Relaxed surfaces of SiSr15O16 (R3m)

Miller indices refer to the conventional cell with roughly a = 14.5 Å, c = 8.9 Å. A slab's termination, or an adsorbate's site, needn't be the most stable one. Unless it was free, the lattice is the bulk crystal's, which may come from another functional.

A (02-21) slab (32 O, 2 Si and 30 Sr atoms), relaxed in r2SCAN with the first 32 atoms held:
64
Lattice="10.3162 0 0 -0.1092 10.3156 0 0 0 23.3808" pbc="T T F"
O 5.368 4.896 9.972
O -0.012 10.219 9.992
Sr 2.563 5.05 10.297
Sr 5.184 7.699 10.297
O 2.655 2.459 10.435
O 0.031 5.141 10.411
O 2.618 7.617 10.417
O 7.776 7.635 10.435
Sr 0.026 7.755 10.353
Sr 2.452 10.207 10.353
O 5.066 10.23 10.411
Sr 0.088 2.369 10.523
Sr 5.254 2.388 10.505
O 7.858 2.433 10.461
Sr 7.875 5.037 10.505
Sr 7.839 10.202 10.523
O 2.648 5.046 12.91
Sr 5.234 5.029 12.858
O 5.189 7.614 12.91
Sr 7.948 2.343 13.006
Sr 2.562 2.513 13.002
O 5.175 2.456 12.979
O 0.098 2.875 12.995
O 7.806 5.114 12.979
Sr 0.075 5.167 12.997
Sr 2.717 7.52 13.014
Sr 7.721 7.728 13.002
Sr 5.041 10.185 12.997
O 7.333 10.188 12.995
O 0.21 8.051 13.16
O 2.159 10.02 13.16
Si 0.399 9.813 13.366
Sr 2.805 7.432 7.744
Sr 0.033 10.175 7.682
Sr 2.544 2.665 7.837
Sr 7.569 7.744 7.837
O 2.677 0.089 7.892
Sr 5.185 0.051 7.883
Sr 7.934 2.357 7.931
O 0.04 2.556 7.943
Sr 10.21 5.13 7.883
O 10.146 7.638 7.892
O 7.652 10.249 7.943
O 2.175 5.097 7.966
O 5.133 8.087 7.966
O 5.418 2.915 8.099
O 7.35 4.867 8.099
Si 5.647 4.62 8.227
O 0.163 10.047 15.076
O 5.234 5.028 15.34
Sr 0.108 2.505 15.413
Sr 7.703 10.181 15.413
O 2.682 2.422 15.475
O 7.869 2.421 15.455
Sr 5.264 2.46 15.47
Sr 2.686 5.009 15.541
Sr 7.803 5.026 15.47
O 0.102 5.072 15.482
O 2.673 7.563 15.523
Sr 5.227 7.577 15.541
O 7.813 7.608 15.475
O 5.136 10.16 15.482
Sr 0.077 7.549 15.687
Sr 2.659 10.158 15.687

A (02-21) slab (32 O, 2 Si and 30 Sr atoms), relaxed in r2SCAN with the first 32 atoms held:
64
Lattice="10.3162 0 0 -0.1092 10.3156 0 0 0 23.9511" pbc="T T F"
O 0.031 2.51 10.638
Sr -0.034 10.241 10.585
O 7.697 10.258 10.638
O 2.648 0.011 10.707
Sr 5.234 0.063 10.724
Sr 7.875 2.416 10.742
Sr 2.563 2.624 10.73
O 2.175 5.084 10.722
Sr 10.199 5.082 10.724
Sr 2.681 7.555 10.734
Sr 7.61 7.725 10.73
O 10.224 7.668 10.707
O 5.146 8.087 10.722
O 5.368 2.947 10.888
O 7.317 4.916 10.888
Si 5.557 4.709 11.094
O 5.368 4.896 12.858
O -0.012 10.219 12.877
Sr 2.563 5.05 13.182
Sr 5.184 7.699 13.182
Sr 0.026 7.755 13.239
Sr 2.452 10.207 13.239
O 7.858 2.433 13.346
O 2.655 2.459 13.32
O 0.031 5.141 13.297
O 2.618 7.617 13.302
O 7.776 7.635 13.32
O 5.066 10.23 13.297
Sr 0.088 2.369 13.409
Sr 5.254 2.388 13.39
Sr 7.875 5.037 13.39
Sr 7.839 10.202 13.409
O 5.159 5.103 7.686
Sr 0.03 2.556 8.119
Sr 5.189 2.658 8.086
Sr 7.604 5.099 8.086
O -0.06 10.267 8.108
Sr 7.652 10.259 8.119
O 5.217 0.062 8.238
Sr 2.663 5.108 8.238
O 10.2 5.098 8.238
Sr -0.031 7.639 8.187
Sr 5.127 7.599 8.238
Sr 2.568 10.266 8.187
O 2.646 2.549 8.303
O 7.752 2.538 8.283
O 7.686 7.642 8.303
O 2.564 7.67 8.312
O 2.695 5.029 15.742
Sr 2.817 7.42 15.748
O 5.207 7.568 15.742
O 0.073 2.848 15.775
Sr 0.019 5.134 15.817
Sr 5.073 10.242 15.817
O 7.36 10.213 15.775
O 5.127 2.475 15.857
Sr 2.519 2.575 15.868
O 7.786 5.163 15.857
Sr 7.659 7.77 15.868
O 0.282 8.034 15.895
O 2.177 9.949 15.895
Sr 7.995 2.297 15.952
Sr 5.32 4.943 15.957
Si 0.628 9.586 16.367

A (12-32) slab (64 O, 4 Si and 60 Sr atoms), relaxed in r2SCAN with the first 57 atoms held:
128
Lattice="10.3162 0 0 -5.0488 16.2591 0 0 0 30.1431" pbc="T T F"
O 2.757 1.746 12.523
Sr 5.343 1.779 12.479
Sr 0.245 9.77 12.511
Sr 5.403 9.842 12.475
Sr 0.185 1.604 12.567
O 7.915 1.659 12.567
O -2.321 9.859 12.626
O 2.837 9.882 12.615
O 5.587 12.603 13.057
O 0.207 3.778 13.292
Sr 2.781 12.354 13.316
Sr 2.671 4.119 13.414
O 5.285 4.181 13.41
O 0.25 12.231 13.395
Sr 8.057 4.279 13.471
Sr -2.223 12.301 13.517
Sr 5.26 6.627 14.247
O 7.552 6.626 14.244
O -2.24 14.784 14.301
O 2.874 14.768 14.268
Sr 0.307 14.824 14.381
Sr 5.473 14.813 14.357
O 2.378 6.732 14.455
O 5.365 1.072 14.659
Si 0.618 6.864 14.715
Sr 7.829 0.969 15.006
Sr -2.377 8.956 15.032
O 5.408 9.093 14.981
O 0.127 0.929 15.053
O 0.429 8.6 15.079
Sr 2.935 9.15 15.109
Sr 2.899 0.92 15.168
Sr 0.245 3.365 15.748
Sr 5.403 3.294 15.783
O -2.291 11.442 15.839
Sr 0.294 11.387 15.839
O 2.867 11.529 15.795
Sr 5.452 11.562 15.751
O 2.837 3.383 15.899
O 7.995 3.405 15.887
O 0.429 6.127 16.329
Sr 7.94 5.878 16.588
O 0.316 13.561 16.564
O 5.408 5.755 16.667
Sr 2.78 13.902 16.686
O 5.394 13.964 16.682
Sr -2.15 14.062 16.743
Sr 2.935 5.825 16.789
O 2.394 0.15 17.517
Sr 0.102 0.151 17.519
O -2.285 8.291 17.54
Sr 0.314 8.336 17.629
O 2.918 8.308 17.574
O 7.536 0.256 17.727
Sr 5.465 8.348 17.653
O 5.474 10.855 17.931
Si 5.776 0.388 17.988
Sr 0.013 3.538 7.845
O 2.22 3.617 7.949
O 7.454 3.687 8.122
Si 5.797 3.799 8.338
Sr 2.675 5.813 8.437
O 5.458 5.444 8.631
O 0.106 5.855 8.573
Sr 8.028 6.036 8.653
Sr 0.234 8.446 9.192
Sr 5.297 8.158 9.333
O 2.78 8.25 9.345
O -2.472 8.284 9.444
O 5.454 3.004 9.804
Sr 2.716 2.715 9.969
O 0.098 2.723 10.14
Sr -2.552 10.673 10.134
Sr 3.041 10.925 10.113
O 5.354 10.27 10.151
O 0.014 10.718 10.218
Sr 8.012 2.71 10.305
O 2.791 5.024 10.991
Sr 0.105 13.043 10.996
O 7.959 5.046 11.052
Sr 0.24 5.125 11.106
Sr 5.332 5.12 11.141
O 2.379 13.064 11.098
O -2.753 13.227 11.292
O 0.215 7.621 11.357
Si 5.839 13.417 11.479
Sr 2.669 7.531 11.689
Sr 2.796 15.311 11.743
O 5.265 7.448 11.791
Sr -2.243 7.462 11.866
O -4.677 15.085 11.936
O 0.265 15.472 11.907
Sr -2.178 15.576 11.941
Sr -2.281 10.823 18.197
O 0.338 10.766 18.198
Sr 2.844 2.431 18.278
O 0.252 2.555 18.347
Sr 8.068 2.62 18.346
Sr 2.907 10.821 18.252
O 5.574 2.109 18.431
Sr 0.331 13.141 18.997
O -2.229 13.207 19.014
O 2.908 13.205 19.026
Sr 5.485 13.16 19.043
Sr 0.312 4.926 19.107
O 2.887 4.929 19.133
Sr 5.467 4.926 19.097
O 8.036 4.991 19.097
O 0.494 15.84 19.503
Sr -2.29 15.593 19.825
O 0.315 7.207 19.949
O 5.459 7.19 19.947
O 5.465 15.592 19.862
Sr -2.265 7.312 19.975
Sr 2.88 7.325 20.012
Sr 2.987 15.516 20.094
O 2.882 1.694 20.651
O 8.044 1.712 20.707
Sr 0.281 1.694 20.768
Sr 5.458 1.696 20.914
O 0.295 4.154 21.436
Sr 2.868 4.064 21.544
O 5.466 4.118 21.457
Sr 8.05 4.078 21.588
O 2.885 6.37 22.176
O 8.04 6.386 22.17
Sr 5.462 6.443 22.265
Sr 0.304 6.463 22.263

A (13-41) slab (64 O, 4 Si and 60 Sr atoms), relaxed in r2SCAN with the first 59 atoms held:
128
Lattice="10.3162 0 0 4.9396 16.3616 0 0 0 30.2091" pbc="T T F"
O 2.159 6.199 11.947
Si 10.715 5.938 12.077
O 5.256 0.815 12.255
Sr 7.72 0.69 12.595
Sr 7.839 8.752 12.633
O 5.066 8.867 12.643
O 10.334 0.693 12.656
Sr 12.768 8.915 12.683
Sr 2.79 0.631 12.754
O 10.305 9.26 12.79
Sr 5.124 11.348 13.339
O 12.855 11.347 13.394
Sr 5.246 2.988 13.537
Sr 10.412 3.011 13.525
O 2.7 3.067 13.497
O 7.813 3.101 13.481
O 7.697 11.391 13.481
Sr 10.282 11.435 13.514
O 10.526 5.559 13.81
Sr 7.721 5.603 14.167
O 5.08 13.785 14.203
O 5.189 5.654 14.304
Sr 12.923 13.662 14.272
Sr 7.612 13.863 14.327
Sr 2.717 5.525 14.36
O 10.417 14.12 14.578
Sr 10.342 8.117 15.002
O 2.618 8.013 15.112
O 7.776 8.001 15.09
Sr 5.184 8.153 15.073
Sr 4.932 16.198 15.096
O 7.224 16.2 15.095
O 12.366 15.989 15.199
Si 10.606 15.727 15.329
O 5.146 10.605 15.507
Sr 7.61 10.48 15.846
Sr 2.79 2.18 15.884
Sr 7.72 2.343 15.935
O 10.334 2.295 15.895
O 10.224 10.483 15.908
O 5.256 2.688 16.041
Sr 12.997 10.421 16.006
O 7.806 4.776 16.646
Sr 10.392 4.776 16.59
O 2.648 4.819 16.733
O 7.704 12.89 16.732
O 12.907 12.857 16.749
Sr 5.234 4.863 16.766
Sr 5.137 12.777 16.788
Sr 10.303 12.801 16.777
O 10.417 15.349 17.062
Sr 7.612 15.393 17.418
Sr 7.875 7.09 17.524
O 10.347 7.213 17.455
Sr 2.563 7.291 17.578
Sr 12.923 15.314 17.611
O 5.08 15.443 17.556
O 5.368 7.548 17.83
Sr 5.293 1.545 18.254
Sr 7.826 10.443 8.007
Sr 12.77 10.923 7.969
O 10.231 10.684 8.116
O 5.29 10.966 8.197
Sr 10.083 13.087 8.72
O 12.388 13.056 8.748
O 7.269 12.725 8.798
Si 5.56 12.495 8.887
Sr 12.998 15.349 9.285
Sr 7.441 15.555 9.441
O 10.011 15.459 9.452
O 5.018 15.831 9.666
Sr 5.273 1.553 10.06
O 12.917 9.908 10.207
O 2.578 1.533 10.32
Sr 10.336 1.645 10.315
O 7.825 1.651 10.304
Sr 10.342 9.543 10.293
Sr 5.119 9.674 10.264
O 7.72 9.808 10.272
O 5.255 12.177 10.601
Sr 12.756 12.253 11.011
Sr 2.71 3.835 11.08
Sr 7.723 4.128 11.088
O 10.244 12.282 11.131
O 5.162 3.981 11.151
Sr 7.799 12.143 11.172
O 10.499 4.337 11.42
O 12.838 14.628 11.831
Sr 5.074 14.7 11.775
Sr 10.234 14.779 11.802
Sr 5.028 6.328 11.93
O 7.647 14.613 11.863
O 7.277 6.354 12.003
O 2.731 1.527 18.236
O 7.846 1.539 18.25
Sr 10.435 1.574 18.222
Sr 10.202 9.614 18.31
O 12.523 9.58 18.383
O 7.342 9.368 18.509
Si 5.594 9.119 18.554
O 10.4 4 18.931
Sr 2.663 3.929 19.063
Sr 7.842 3.901 19.126
O 5.266 3.975 19.098
Sr 7.611 12.032 19.123
Sr 12.99 11.96 19.101
O 10.233 12.022 19.169
O 5.156 12.396 19.258
O 7.821 6.315 19.908
Sr 10.393 6.312 19.934
O 2.671 6.368 19.875
O 7.765 14.314 20.014
Sr 10.287 14.318 20.046
O 12.815 14.312 20.003
Sr 5.231 6.239 20.075
Sr 5.17 14.56 20.066
O 5.311 8.793 20.238
Sr 12.869 8.796 20.638
O 10.292 8.715 20.662
Sr 7.823 8.663 20.901
Sr 5.169 11.207 21.404
O 7.74 11.14 21.482
Sr 10.32 11.118 21.54
O 12.924 11.156 21.477
O 10.311 13.422 22.195
O 5.166 13.46 22.223
Sr 7.721 13.461 22.292
Sr 12.911 13.47 22.266
